Relaxed structures from a DFT study of one H2 molecule in amorphous InGaZnO4

They can include metastable forms, forms that only their symmetry keeps from distorting, and reference structures, such as a clean host or a free molecule. Many lattices were held, and may come from another functional. Learned potentials proposed many of the starting structures, and made any amorphous part.

A cell of the film (15 Ga, 15 In, 60 O and 15 Zn atoms), relaxed in r2SCAN+rVV10:
105
Lattice="10.9036 -0.0112 -0.0265 -0.0124 10.6995 -0.1014 -0.0265 -0.0996 10.9544" pbc="T T T"
O 8.135 5.571 -0.064
Ga 8.143 7.433 -0.08
O 2.213 10.517 0.017
O 5.259 0.001 0.108
Ga 9.559 4.331 0.133
O 3.085 5.503 0.217
Ga 3.787 9.621 0.163
O 0.684 2.021 0.29
Ga 10.892 6.703 0.463
O 1.481 7.783 0.458
Zn 1.793 3.776 0.587
Zn 4.738 1.751 0.689
In 9.692 1.573 0.826
O 5.661 6.697 0.84
In 6.295 4.653 1.29
O 7.723 8.641 1.253
O 10.705 9.858 1.394
O 8.025 0.63 1.49
O 4.174 8.829 1.794
O 9.546 3.854 1.909
In 3.75 6.675 1.921
In 1.586 0.928 1.96
O 5.756 2.712 2.07
O 10.082 7.027 2.062
Zn 6.165 8.302 2.338
Zn 8.97 9.737 2.286
O 3.745 1.057 2.401
O 1.958 3.175 2.445
In 0.883 8.369 2.609
Zn 6.832 1.346 2.834
O 4.454 4.929 2.836
O 7.126 5.453 2.963
O 2.057 6.714 3.026
O 10.597 1.436 3.068
O 2.054 9.994 3.135
Zn 0.209 3.354 3.229
Ga 4.105 10.162 3.201
In 3.881 2.981 3.327
In 9.119 5.589 3.287
O 6.086 10.263 3.383
O 5.21 7.384 3.779
Ga 5.691 5.489 4.143
O 10.852 4.937 4.349
O 9.154 9.864 4.252
O 7.965 1.664 4.479
Zn 1.544 6.093 4.729
O 8.64 7.055 4.748
Ga 9.837 0.994 4.785
O 5.541 3.636 4.913
O 0.659 8.055 4.867
O 3.923 9.675 4.993
O 2.921 2.11 5.082
Zn 1.998 9.569 5.057
O 8.299 4.382 5.231
Ga 9.782 8.35 5.239
In 7.139 10.525 5.295
Ga 5.011 8.196 5.483
O 10.694 2.542 5.591
Ga 7.128 2.892 5.699
O 0.722 0.139 5.83
Ga 9.995 4.215 5.892
O 5.782 6.158 5.904
O 2.513 4.963 5.999
Ga 1.455 1.812 6.137
Zn 7.726 6.081 6.137
Zn 4.311 2.697 6.192
O 5.942 1.326 6.299
O 6.553 8.851 6.338
O 9.012 0.525 6.663
O 3.684 7.779 6.775
In 4.128 5.782 7.099
O 9.611 8.472 7.11
O 10.743 5.054 7.349
Zn 10.51 10.217 7.292
O 7.815 3.174 7.468
Ga 1.535 4.379 7.531
O 1.621 2.558 7.827
Zn 7.691 8.203 7.768
O 4.718 2.946 8.013
O 8.248 6.232 7.988
Ga 5.276 1.116 8.09
In 2.722 9.092 8.069
Zn 10.286 6.856 8.175
O 3.686 0.236 8.361
In 8.613 1.503 8.494
O 1.018 10.36 8.57
O 2.691 5.254 8.665
O 1.226 7.594 8.712
O 5.41 5.667 8.768
O 6.803 0.592 8.922
In 7.268 4.553 8.945
Zn 2.167 1.235 9.49
O 7.053 8.274 9.613
In 4.175 4.071 9.729
O 3.706 8.115 9.817
O 9.326 0.005 9.993
Ga 2.336 6.695 9.958
Zn 5.424 7.189 9.955
O 8.909 2.852 10.098
O 9.839 7.585 10.166
In 0.255 9.443 10.328
O 6.085 3.576 10.444
In 7.227 10.226 10.586
O 3.218 2.494 10.665
O 0.294 4.953 10.753

A cell of the film with one added H2 (15 Ga, 2 H, 15 In, 60 O and 15 Zn atoms), relaxed in r2SCAN+rVV10:
107
Lattice="10.6011 -0.0591 0.396 -0.0658 11.1756 0.1411 0.3938 0.1382 10.859" pbc="T T T"
O 0.205 2.706 0.529
Zn 2.387 8.955 0.512
Ga 9.225 3.668 0.774
In 9.81 7.118 0.889
Zn 5.818 2.947 0.985
O 5.961 4.923 0.953
Ga 0.607 0.941 1.081
O 3.474 7.288 1.196
O 9.355 9.185 1.224
Zn 2.283 5.756 1.349
Zn 2.988 2.48 1.522
O 4.4 0.029 1.821
O 7.137 1.83 1.937
Ga 6.828 8.036 1.948
O 0.508 6.422 2.039
O 8.114 6.752 2.05
O 9.697 0.436 2.366
O 2.216 4.138 2.448
O 1.848 1.098 2.496
O 4.573 2.834 2.515
O 2.165 9.138 2.521
O 8.847 3.968 2.562
O 7.006 9.698 2.684
In 6.949 5.189 2.843
Zn 5.571 1.203 2.887
Ga 8.9 9.96 2.86
In 0.238 4.493 3.009
O 5.578 7.146 3.041
Ga 3.783 7.864 2.954
Ga 2.971 10.734 3.099
In 8.586 1.831 3.429
In 0.813 7.815 3.635
Zn 3.668 4.046 3.824
O 2.819 6.661 3.988
O 9.646 8.799 4.083
O 4.287 9.356 4.072
O 10.502 2.572 4.365
Ga 6.153 10.033 4.356
Ga 1.383 1.582 4.481
O 5.317 4.832 4.459
O 2.548 0.066 4.726
O 5.579 0.565 4.736
O 0.353 5.785 4.739
O 7.981 11.046 4.673
O 7.702 5.628 4.794
O 2.751 2.772 5.121
O 7.871 2.653 5.188
In 5.615 6.947 5.171
O 6.673 8.708 5.528
O 1.377 8.381 5.669
Zn 8.58 9.272 5.652
Zn 3.045 9.401 5.745
Ga 9.237 5.803 5.75
In 4.045 1.179 5.991
In 6.579 4.027 5.984
In 2.213 6.41 6.029
Zn 7.312 0.975 6.103
O 0.573 1.569 6.302
Zn 9.571 2.675 6.357
O 4.061 7.555 6.57
O 8.994 7.348 6.727
O 5.662 2.375 6.959
Zn 1.981 3.169 6.97
O 9.101 4.44 7.011
O 3.231 4.857 7.027
O 6.188 5.908 7.024
O 9.421 10.025 7.166
O 3.831 10.429 7.242
H 6.748 10.528 7.497
H 6.191 11.051 7.543
O 8.542 1.412 7.642
Ga 10.203 0.326 7.846
O 3.136 1.768 7.847
O 0.933 6.612 7.835
Ga 7.529 6.99 7.792
In 10.636 8.453 7.781
Ga 4.526 5.734 8.003
In 4.715 8.872 8.293
O 0.999 10.221 8.307
O 6.758 8.538 8.363
O 0.871 3.58 8.486
In 10.028 5.05 8.818
In 4.729 2.64 8.926
In 2.631 11.24 9.081
O 5.372 4.561 9.185
O 8.213 6.093 9.203
O 4.191 7.071 9.258
Zn 2.117 6.76 9.438
In 8.08 1.352 9.744
O 9.476 8.537 9.675
O 9.973 0.452 9.755
Ga 7.704 8.994 9.925
Zn 7.125 4.78 9.995
O 4.067 10.013 10.05
Ga 1.786 3.595 10.085
O 8.513 3.375 10.236
O 6.027 1.841 10.316
O 7.16 10.675 10.294
O 2.611 5.183 10.407
O 1.323 8.252 10.386
O 3.144 2.348 10.456
Ga 10.639 9.932 10.503
O 10.363 5.333 10.893
O 1.554 10.954 10.945
Zn 5.265 6.615 10.966
O 6.584 8.085 11.101
Zn 5.472 11.041 11.104

A cell of the film with one added H2 (15 Ga, 2 H, 15 In, 60 O and 15 Zn atoms), relaxed in r2SCAN+rVV10:
107
Lattice="10.6011 -0.0591 0.396 -0.0658 11.1756 0.1411 0.3938 0.1382 10.859" pbc="T T T"
O 0.203 2.706 0.536
Zn 2.378 8.953 0.518
Ga 9.218 3.658 0.765
In 9.813 7.108 0.914
Zn 5.804 2.939 1.002
O 5.954 4.91 0.958
Ga 0.608 0.941 1.084
O 3.472 7.294 1.194
O 9.304 9.17 1.185
Zn 2.291 5.754 1.368
Zn 2.99 2.471 1.552
O 4.41 0.057 1.859
Ga 6.81 8.003 1.919
O 7.123 1.836 1.961
O 8.098 6.722 2.031
O 0.512 6.414 2.05
O 9.672 0.416 2.317
O 1.841 1.085 2.507
O 2.214 4.134 2.456
O 2.159 9.145 2.533
O 4.571 2.838 2.55
O 8.85 3.958 2.557
O 6.967 9.672 2.644
In 6.944 5.165 2.85
Ga 8.858 9.942 2.838
Zn 5.576 1.222 2.946
In 0.236 4.486 3.017
O 5.571 7.127 3.035
Ga 3.782 7.858 2.954
Ga 2.977 10.736 3.118
In 8.603 1.822 3.416
In 0.805 7.814 3.64
Zn 3.656 4.057 3.846
O 2.828 6.64 3.982
O 9.584 8.713 4.024
O 4.289 9.35 4.068
Ga 6.151 10.009 4.331
O 10.504 2.568 4.373
Ga 1.382 1.571 4.514
O 5.323 4.822 4.476
H 10.672 11.011 4.497
O 7.981 11.003 4.609
O 2.626 0.103 4.753
O 5.621 0.543 4.798
O 7.714 5.608 4.794
O 0.358 5.782 4.751
O 2.741 2.786 5.142
O 7.864 2.624 5.18
In 5.611 6.931 5.168
H 10.586 10.855 5.235
O 6.667 8.69 5.509
Zn 8.558 9.221 5.633
O 1.412 8.387 5.65
Ga 9.24 5.794 5.76
Zn 3.083 9.411 5.765
In 4.068 1.206 6.023
In 6.604 4.026 6.001
In 2.227 6.41 6.026
Zn 7.287 0.932 6.063
O 0.565 1.613 6.347
Zn 9.543 2.653 6.351
O 4.071 7.559 6.574
O 9.003 7.349 6.729
O 5.66 2.404 6.985
Zn 1.975 3.18 6.987
O 9.084 4.422 7.018
O 3.24 4.865 7.038
O 6.203 5.92 7.03
O 9.6 10.052 6.975
O 3.876 10.447 7.26
O 8.469 1.305 7.598
Ga 10.208 0.313 7.835
O 0.942 6.618 7.831
Ga 7.532 7.017 7.799
In 10.666 8.459 7.761
O 3.134 1.782 7.869
Ga 4.534 5.763 7.997
O 6.792 8.597 8.325
In 4.753 8.903 8.314
O 1.017 10.225 8.312
O 0.876 3.602 8.506
In 10.03 5.061 8.818
In 4.718 2.675 8.946
In 2.644 11.246 9.094
O 5.369 4.598 9.205
O 8.217 6.105 9.203
O 4.189 7.099 9.254
Zn 2.121 6.774 9.439
O 9.468 8.591 9.603
O 9.948 0.449 9.723
In 8.047 1.345 9.712
Ga 7.702 9.015 9.919
Zn 7.134 4.788 10.006
Ga 1.789 3.612 10.106
O 4.065 10.022 10.079
O 8.512 3.364 10.218
O 6.014 1.855 10.324
O 7.132 10.682 10.305
O 2.616 5.202 10.418
O 1.304 8.251 10.396
O 3.145 2.363 10.481
Ga 10.63 9.932 10.49
O 10.356 5.331 10.896
O 1.538 10.954 10.941
Zn 5.247 6.592 10.955
O 6.584 8.058 11.063
Zn 5.461 11.062 11.136

A cell of the film (15 Ga, 15 In, 60 O and 15 Zn atoms), relaxed in r2SCAN+rVV10:
105
Lattice="10.6011 -0.0591 0.396 -0.0658 11.1756 0.1411 0.3938 0.1382 10.859" pbc="T T T"
O 0.201 2.702 0.533
Zn 2.386 8.949 0.517
Ga 9.217 3.656 0.768
In 9.813 7.112 0.889
Zn 5.812 2.947 0.991
O 5.964 4.92 0.951
Ga 0.603 0.94 1.091
O 3.477 7.288 1.196
O 9.337 9.178 1.203
Zn 2.286 5.755 1.363
Zn 2.985 2.472 1.534
O 4.395 0.044 1.846
Ga 6.825 8.031 1.931
O 7.123 1.833 1.952
O 0.506 6.418 2.043
O 8.116 6.752 2.047
O 9.684 0.428 2.355
O 1.841 1.091 2.509
O 4.567 2.841 2.527
O 2.208 4.13 2.451
O 2.167 9.133 2.528
O 8.844 3.961 2.557
O 7.002 9.692 2.672
In 6.954 5.185 2.841
Ga 8.897 9.947 2.846
Zn 5.564 1.217 2.916
In 0.229 4.488 3.009
O 5.582 7.147 3.037
Ga 3.785 7.858 2.958
Ga 2.964 10.729 3.114
In 8.583 1.822 3.43
In 0.811 7.809 3.64
Zn 3.659 4.058 3.83
O 2.826 6.64 3.981
O 9.644 8.793 4.073
O 4.289 9.353 4.076
Ga 6.158 10.028 4.348
O 10.495 2.562 4.362
Ga 1.379 1.582 4.491
O 5.319 4.832 4.462
O 2.548 0.068 4.743
O 0.353 5.776 4.743
O 7.969 11.042 4.663
O 5.586 0.557 4.766
O 7.706 5.628 4.793
O 2.746 2.773 5.131
O 7.859 2.65 5.184
In 5.632 6.942 5.168
O 6.678 8.705 5.52
Zn 8.572 9.274 5.648
O 1.407 8.37 5.664
Ga 9.237 5.791 5.758
Zn 3.069 9.395 5.76
In 4.043 1.179 6.008
In 6.577 4.029 5.99
In 2.227 6.399 6.025
Zn 7.263 0.97 6.088
O 0.552 1.587 6.314
Zn 9.539 2.655 6.353
O 4.079 7.543 6.579
O 9.009 7.34 6.73
O 5.662 2.374 6.966
Zn 1.975 3.173 6.977
O 9.094 4.423 7.017
O 3.245 4.854 7.03
O 6.207 5.917 7.026
O 9.521 10.02 7.085
O 3.866 10.437 7.247
O 8.474 1.335 7.612
Ga 10.2 0.311 7.831
O 0.946 6.605 7.837
Ga 7.539 7.015 7.797
In 10.664 8.446 7.774
O 3.129 1.772 7.856
Ga 4.536 5.759 7.991
O 6.783 8.583 8.337
In 4.746 8.895 8.306
O 1.02 10.218 8.316
O 0.873 3.588 8.493
In 10.03 5.056 8.815
In 4.722 2.655 8.928
In 2.637 11.249 9.1
O 5.373 4.575 9.178
O 8.216 6.1 9.202
O 4.201 7.087 9.258
Zn 2.131 6.765 9.44
O 9.477 8.556 9.647
O 9.958 0.45 9.727
In 8.056 1.347 9.721
Ga 7.708 9.015 9.915
Zn 7.128 4.781 9.989
Ga 1.784 3.601 10.095
O 4.066 10.022 10.068
O 8.505 3.363 10.229
O 6.014 1.85 10.32
O 7.145 10.683 10.312
O 2.614 5.188 10.416
O 1.321 8.249 10.388
O 3.142 2.352 10.465
Ga 10.639 9.933 10.492
O 10.358 5.325 10.893
Zn 5.265 6.611 10.962
O 1.542 10.955 10.951
O 6.594 8.076 11.079
Zn 5.463 11.058 11.127
